Relaxed structures from a DFT study of Si on Hf's site at the I2 stacking fault on (0001) in Hf (P63/mmc)

They can include metastable forms and reference structures, such as a clean host or a free molecule. Learned potentials proposed many of the starting structures, and made any amorphous part.

A guest at one site (Hf119Si), relaxed in r2SCAN:
120
Lattice="9.5955 -5.54 0 0 11.08 0 -1.5993 -0.9233 25.3368" pbc="T T T"
Hf 6.403 -3.696 2.48
Hf 1.599 -0.923 2.495
Hf 4.798 -0.916 2.487
Hf 7.99 -0.927 2.486
Hf 0 1.847 2.495
Hf 3.194 1.844 2.479
Hf 6.404 1.843 2.485
Hf 1.606 4.613 2.487
Hf 4.799 4.625 2.485
Hf 7.996 4.617 2.495
Hf 0.001 7.393 2.48
Hf 3.192 7.384 2.486
Hf 4.793 -2.768 4.994
Hf 8.002 -2.773 5.016
Hf 0 0 5.046
Hf 3.192 -0.005 5.017
Hf 6.396 0 5.019
Hf 1.592 2.767 5.017
Hf 4.802 2.772 4.994
Hf 7.994 2.776 5.016
Hf -0.001 5.535 4.994
Hf 3.198 5.539 5.019
Hf 6.401 5.535 5.016
Hf 1.599 8.316 5.016
Hf 6.36 -3.672 7.51
Hf 4.779 -0.921 7.543
Hf 8.004 -0.941 7.542
Hf 3.237 1.869 7.51
Hf 6.409 1.864 7.543
Hf 1.592 4.599 7.543
Hf 4.819 4.619 7.543
Hf 0 7.344 7.51
Hf 3.187 7.403 7.542
Hf 1.542 -0.89 7.592
Hf 0 1.781 7.592
Hf 8.053 4.649 7.59
Hf 4.799 -2.771 10.079
Hf 8.024 -2.832 10.066
Si 0.001 0 10.11
Hf 3.127 0.004 10.067
Hf 6.396 0 10.07
Hf 1.567 2.706 10.067
Hf 4.795 2.768 10.079
Hf 8.037 2.829 10.066
Hf -0.001 5.542 10.079
Hf 3.198 5.539 10.07
Hf 6.469 5.545 10.066
Hf 1.56 8.365 10.066
Hf 8.033 -4.637 12.572
Hf 6.427 -1.852 12.625
Hf 1.566 0.904 12.574
Hf 4.778 0.903 12.624
Hf 7.989 0.952 12.624
Hf 3.171 3.686 12.624
Hf 4.819 6.442 12.624
Hf 1.61 6.492 12.625
Hf 0.001 9.275 12.572
Hf 3.248 -1.873 12.662
Hf 0.002 3.75 12.662
Hf 6.35 3.666 12.662
Hf 6.421 -3.708 15.145
Hf 3.174 1.833 15.147
Hf -0.001 7.415 15.145
Hf 1.592 -0.92 15.151
Hf 4.808 -0.93 15.178
Hf 7.997 -0.911 15.178
Hf -0.001 1.839 15.151
Hf 6.385 1.84 15.177
Hf 1.598 4.629 15.178
Hf 4.786 4.61 15.177
Hf 8.003 4.621 15.151
Hf 3.21 7.381 15.178
Hf 8 -4.617 17.695
Hf 3.196 -1.843 17.715
Hf 6.397 -1.85 17.707
Hf 1.598 0.922 17.695
Hf 4.797 0.925 17.708
Hf 8 0.926 17.707
Hf 0.002 3.689 17.715
Hf 3.2 3.691 17.708
Hf 6.401 3.696 17.714
Hf 1.597 6.465 17.707
Hf 4.802 6.465 17.707
Hf 0.002 9.236 17.695
Hf 6.397 -3.694 20.227
Hf 1.598 -0.923 20.233
Hf 4.797 -0.924 20.232
Hf 7.996 -0.924 20.229
Hf -0.001 1.846 20.233
Hf 3.197 1.846 20.226
Hf 6.396 1.847 20.23
Hf 1.598 4.616 20.232
Hf 4.797 4.616 20.23
Hf 7.996 4.616 20.231
Hf -0.001 7.387 20.227
Hf 3.198 7.387 20.229
Hf 7.996 -4.618 22.763
Hf 3.199 -1.848 22.766
Hf 6.399 -1.846 22.765
Hf 1.602 0.925 22.761
Hf 4.797 0.924 22.765
Hf 7.997 0.922 22.763
Hf -0.001 3.694 22.766
Hf 3.199 3.693 22.765
Hf 6.399 3.694 22.768
Hf 1.601 6.464 22.765
Hf 4.797 6.465 22.763
Hf -0.001 9.234 22.763
Hf 6.397 -3.695 25.288
Hf 1.598 -0.924 25.29
Hf 4.797 -0.924 25.29
Hf 7.996 -0.923 25.29
Hf -0.002 1.846 25.29
Hf 3.198 1.846 25.289
Hf 6.396 1.846 25.289
Hf 1.598 4.616 25.29
Hf 4.797 4.616 25.289
Hf 7.996 4.616 25.294
Hf -0.001 7.387 25.288
Hf 3.198 7.386 25.29

A guest at one site (Hf119Si), relaxed in r2SCAN:
120
Lattice="9.5955 -5.54 0 0 11.08 0 -1.5993 -0.9233 25.3368" pbc="T T T"
Hf 6.399 -3.692 2.499
Hf 1.613 -0.913 2.497
Hf 4.787 -0.913 2.496
Hf 8.004 -0.926 2.482
Hf 3.199 1.847 2.524
Hf 0.016 1.853 2.497
Hf 6.385 1.853 2.497
Hf 1.603 4.602 2.496
Hf 4.798 4.603 2.497
Hf 7.991 4.614 2.481
Hf 0.002 7.388 2.499
Hf 3.2 7.394 2.482
Hf 8.025 -2.784 5.006
Hf 4.795 -2.739 5.004
Hf -0.043 -0.025 4.988
Hf 6.438 -0.025 4.989
Hf 7.967 2.756 5.005
Hf 0.025 5.522 5.004
Hf 6.37 5.522 5.005
Hf 3.198 5.588 4.989
Hf 1.602 8.342 5.006
Hf 3.198 0.064 5.063
Hf 1.655 2.737 5.063
Hf 4.742 2.738 5.062
Hf 6.398 -3.692 7.521
Hf 1.587 -0.86 7.523
Hf 4.811 -0.862 7.522
Hf 8.033 -0.943 7.533
Hf 0.049 1.804 7.523
Hf 6.348 1.804 7.522
Hf 1.66 4.597 7.522
Hf 4.737 4.596 7.522
Hf 7.961 4.596 7.532
Hf 0.001 7.387 7.521
Hf 3.2 7.428 7.533
Si 3.197 1.846 7.563
Hf 3.198 0.045 10.004
Hf 1.638 2.747 10.004
Hf 4.757 2.747 10.004
Hf 8.016 -2.799 10.067
Hf 4.811 -2.738 10.067
Hf -0.053 -0.031 10.084
Hf 6.448 -0.03 10.083
Hf 7.974 2.741 10.066
Hf 0.034 5.536 10.067
Hf 6.361 5.535 10.066
Hf 3.197 5.599 10.083
Hf 1.584 8.341 10.067
Hf 7.982 -4.624 12.64
Hf 6.41 -1.854 12.64
Hf 3.198 -1.82 12.594
Hf 1.602 0.925 12.592
Hf 4.794 0.925 12.592
Hf 8.009 0.916 12.64
Hf 0.023 3.68 12.594
Hf 3.198 3.689 12.592
Hf 6.375 3.681 12.594
Hf 1.6 6.479 12.64
Hf 4.798 6.478 12.64
Hf -0.013 9.225 12.64
Hf 3.197 1.846 15.149
Hf 6.396 -3.694 15.19
Hf 1.599 -0.92 15.164
Hf 4.795 -0.92 15.164
Hf 8.006 -0.93 15.177
Hf 0.002 1.844 15.164
Hf 6.391 1.845 15.164
Hf 1.601 4.613 15.164
Hf 4.793 4.613 15.164
Hf 7.985 4.61 15.177
Hf -0.002 7.386 15.19
Hf 3.197 7.398 15.177
Hf 8 -4.617 17.714
Hf 3.199 -1.845 17.708
Hf 6.397 -1.844 17.714
Hf 1.601 0.924 17.705
Hf 4.798 0.925 17.706
Hf 7.994 0.923 17.715
Hf 0.002 3.693 17.708
Hf 3.2 3.692 17.706
Hf 6.397 3.694 17.708
Hf 1.602 6.462 17.714
Hf 4.797 6.462 17.715
Hf 0.001 9.236 17.714
Hf 6.396 -3.692 20.239
Hf 1.599 -0.921 20.236
Hf 4.798 -0.923 20.233
Hf 7.995 -0.925 20.238
Hf 0.002 1.845 20.236
Hf 3.197 1.846 20.234
Hf 6.395 1.847 20.235
Hf 1.6 4.616 20.233
Hf 4.797 4.614 20.235
Hf 7.993 4.615 20.237
Hf 0 7.385 20.239
Hf 3.196 7.387 20.238
Hf 7.998 -4.615 22.77
Hf 3.198 -1.846 22.769
Hf 6.397 -1.846 22.772
Hf 1.6 0.924 22.771
Hf 4.799 0.925 22.769
Hf 7.997 0.925 22.771
Hf 0.001 3.693 22.769
Hf 3.201 3.693 22.769
Hf 6.399 3.694 22.772
Hf 1.6 6.463 22.772
Hf 4.8 6.463 22.771
Hf 0.003 9.234 22.77
Hf 3.203 -3.69 25.295
Hf 6.398 -3.699 25.296
Hf -1.595 -0.921 25.293
Hf 1.599 -0.923 25.302
Hf 4.792 -0.921 25.293
Hf 0 1.847 25.302
Hf 3.199 1.847 25.302
Hf 6.396 1.841 25.295
Hf -1.594 4.618 25.295
Hf 1.599 4.611 25.293
Hf 4.792 4.619 25.295
Hf -0.005 7.391 25.296

A guest at one site (Hf119Si), relaxed in r2SCAN:
120
Lattice="9.5955 -5.54 0 0 11.08 0 -1.5993 -0.9233 25.3368" pbc="T T T"
Hf 3.198 0.068 0.006
Hf 1.658 2.735 0.006
Hf 4.738 2.736 0.005
Hf 6.397 -3.692 2.476
Hf 8.017 -0.934 2.474
Hf 1.607 -0.842 2.474
Hf 4.791 -0.843 2.474
Hf 0.075 1.813 2.474
Si 3.197 1.846 2.474
Hf 6.322 1.813 2.473
Hf 1.665 4.571 2.474
Hf 4.731 4.569 2.473
Hf 7.977 4.606 2.473
Hf 0.001 7.386 2.476
Hf 3.2 7.41 2.474
Hf 3.197 0.068 4.934
Hf 1.658 2.735 4.934
Hf 4.738 2.735 4.934
Hf 8.03 -2.786 4.975
Hf 4.793 -2.733 4.976
Hf -0.042 -0.024 5
Hf 6.436 -0.024 5.001
Hf 7.96 2.753 4.975
Hf 0.03 5.517 4.976
Hf 6.364 5.517 4.975
Hf 3.197 5.585 5.001
Hf 1.602 8.347 4.975
Hf 6.398 -3.693 7.498
Hf 1.611 -0.914 7.508
Hf 4.787 -0.914 7.509
Hf 8.003 -0.926 7.518
Hf 3.199 1.847 7.486
Hf 0.014 1.852 7.508
Hf 6.387 1.853 7.508
Hf 1.602 4.603 7.509
Hf 4.798 4.605 7.508
Hf 7.991 4.614 7.517
Hf 0.001 7.387 7.498
Hf 3.199 7.394 7.518
Hf 4.801 -2.773 10.059
Hf 7.992 -2.772 10.059
Hf 0.001 0.001 10.065
Hf 3.199 -0.001 10.056
Hf 6.395 0.001 10.065
Hf 1.599 2.771 10.056
Hf 4.797 2.77 10.056
Hf 8 2.767 10.06
Hf -0.001 5.544 10.059
Hf 3.198 5.538 10.065
Hf 6.396 5.545 10.06
Hf 1.595 8.308 10.059
Hf 7.996 -4.616 12.632
Hf 3.199 -1.846 12.631
Hf 6.398 -1.847 12.631
Hf 1.599 0.923 12.633
Hf 4.799 0.924 12.635
Hf 7.996 0.923 12.633
Hf 0.001 3.693 12.631
Hf 3.199 3.694 12.635
Hf 6.398 3.694 12.631
Hf 1.6 6.464 12.631
Hf 4.798 6.463 12.633
Hf 0 9.233 12.632
Hf 6.396 -3.692 15.184
Hf 1.599 -0.923 15.183
Hf 4.797 -0.925 15.181
Hf 7.994 -0.925 15.183
Hf 0 1.846 15.183
Hf 3.197 1.846 15.184
Hf 6.397 1.848 15.183
Hf 1.597 4.617 15.181
Hf 4.799 4.616 15.183
Hf 7.994 4.616 15.182
Hf 0 7.385 15.184
Hf 3.196 7.385 15.183
Hf 7.997 -4.615 17.724
Hf 3.199 -1.847 17.724
Hf 6.398 -1.846 17.727
Hf 1.6 0.924 17.727
Hf 4.8 0.924 17.725
Hf 7.998 0.924 17.725
Hf 0 3.694 17.724
Hf 3.2 3.694 17.725
Hf 6.399 3.694 17.727
Hf 1.601 6.464 17.727
Hf 4.799 6.464 17.725
Hf 0.001 9.233 17.724
Hf 4.792 -0.921 20.246
Hf 1.598 4.611 20.246
Hf 8 4.619 20.246
Hf 6.396 -3.699 20.25
Hf 1.598 -0.926 20.252
Hf 8 -0.921 20.25
Hf -0.003 1.848 20.252
Hf 3.2 1.847 20.252
Hf 6.397 1.841 20.25
Hf 4.792 4.62 20.25
Hf -0.006 7.388 20.25
Hf 3.203 7.389 20.25
Hf 8.01 -4.611 22.786
Hf 6.406 -1.85 22.774
Hf 3.188 -1.837 22.785
Hf 1.599 0.923 22.804
Hf 4.787 0.929 22.785
Hf 7.998 0.924 22.797
Hf 0.003 3.68 22.785
Hf 3.198 3.681 22.785
Hf 6.39 3.689 22.774
Hf 1.601 6.472 22.774
Hf 4.799 6.464 22.797
Hf 0.012 9.242 22.786
Hf 3.195 -3.655 25.302
Hf 6.432 -3.71 25.303
Hf 4.836 -0.947 25.276
Hf 6.361 1.829 25.303
Hf -1.568 4.594 25.302
Hf 4.765 4.594 25.303
Hf 7.955 4.593 25.275
Hf 1.598 4.662 25.276
Hf 0.003 7.426 25.303

A guest at one site (Hf119Si), relaxed in r2SCAN:
120
Lattice="9.5955 -5.54 0 0 11.08 0 -1.5993 -0.9233 25.3368" pbc="T T T"
Hf 1.542 -0.89 2.417
Hf 0 1.78 2.417
Hf 8.055 4.65 2.418
Hf 6.358 -3.67 2.482
Hf 8.001 -0.961 2.456
Hf 4.764 -0.908 2.455
Hf 3.24 1.87 2.482
Hf 6.429 1.869 2.455
Hf 1.596 4.579 2.455
Hf 4.833 4.633 2.455
Hf 0.001 7.341 2.482
Hf 3.169 7.409 2.456
Hf 4.789 -2.766 4.984
Hf 8.005 -2.778 4.971
Hf 0 0 4.952
Hf 3.186 -0.006 4.971
Hf 6.395 -0.001 4.962
Hf 1.588 2.762 4.971
Hf 4.805 2.774 4.984
Hf 7.997 2.781 4.971
Hf -0.001 5.53 4.984
Hf 3.197 5.539 4.962
Hf 6.407 5.535 4.971
Hf 1.596 8.322 4.971
Hf 6.403 -3.695 7.52
Hf 1.603 -0.925 7.512
Hf 4.799 -0.916 7.516
Hf 7.991 -0.926 7.516
Hf 3.194 1.844 7.518
Hf 6.403 1.843 7.516
Hf 0.001 1.851 7.512
Hf 1.606 4.615 7.516
Hf 4.798 4.624 7.516
Hf 7.994 4.615 7.512
Hf 0.001 7.393 7.52
Hf 3.194 7.384 7.516
Hf 4.799 -2.771 10.065
Hf 7.997 -2.77 10.067
Hf -0.001 0 10.063
Hf 3.199 -0.001 10.066
Hf 6.397 -0.001 10.067
Hf 1.599 2.771 10.066
Hf 4.793 2.767 10.065
Hf 7.994 2.769 10.066
Hf -0.001 5.542 10.065
Hf 3.198 5.54 10.067
Hf 6.395 5.539 10.066
Hf 1.6 8.31 10.067
Hf 7.998 -4.618 12.639
Hf 3.201 -1.848 12.639
Hf 6.397 -1.846 12.639
Hf 1.599 0.923 12.636
Hf 4.797 0.924 12.639
Hf 7.997 0.923 12.638
Hf 0 3.696 12.639
Hf 3.199 3.693 12.639
Hf 6.398 3.694 12.641
Hf 1.6 6.463 12.639
Hf 4.798 6.464 12.638
Hf -0.001 9.235 12.639
Hf 6.396 -3.694 15.188
Hf 1.599 -0.924 15.189
Hf 4.797 -0.924 15.19
Hf 7.994 -0.924 15.191
Hf -0.001 1.846 15.189
Hf 3.197 1.846 15.19
Hf 6.395 1.845 15.189
Hf 1.598 4.616 15.19
Hf 4.795 4.615 15.189
Hf 7.995 4.616 15.188
Hf -0.001 7.386 15.188
Hf 3.197 7.385 15.191
Hf 7.997 -4.614 17.735
Hf 3.2 -1.841 17.733
Hf 6.393 -1.849 17.732
Hf 1.596 0.921 17.728
Hf 4.803 0.92 17.732
Hf 7.997 0.929 17.728
Hf 0.006 3.692 17.733
Hf 3.199 3.7 17.732
Hf 6.396 3.693 17.735
Hf 1.596 6.461 17.732
Hf 4.803 6.461 17.728
Hf 0.003 9.233 17.735
Hf 7.995 -0.932 20.246
Hf 3.205 1.85 20.246
Hf 3.19 7.39 20.246
Hf 6.407 -3.702 20.257
Hf 1.586 -0.929 20.258
Hf 4.797 -0.924 20.268
Hf -0.011 1.838 20.258
Hf 6.398 1.859 20.258
Hf 1.598 4.616 20.268
Hf 4.809 4.611 20.258
Hf 7.996 4.616 20.276
Hf -0.003 7.4 20.257
Hf 7.997 -4.686 22.822
Hf 6.401 -1.885 22.783
Hf 3.164 -1.829 22.785
Hf 1.641 0.947 22.757
Hf 4.832 0.947 22.784
Hf 7.997 0.879 22.757
Hf -0.002 3.655 22.785
Hf 3.236 3.711 22.784
Hf 6.458 3.729 22.822
Hf 1.568 6.487 22.783
Hf 4.76 6.486 22.757
Hf -0.059 9.269 22.822
Hf 6.405 -3.774 25.284
Hf 1.524 -0.89 25.284
Hf 4.798 -0.924 25.283
Hf 7.996 -0.945 25.283
Hf -0.009 1.764 25.284
Hf 3.217 1.857 25.283
Hf 6.465 1.895 25.285
Hf 1.599 4.617 25.283
Si 7.997 4.617 25.287
Hf 4.874 4.651 25.285
Hf -0.066 7.434 25.284
Hf 3.179 7.397 25.283
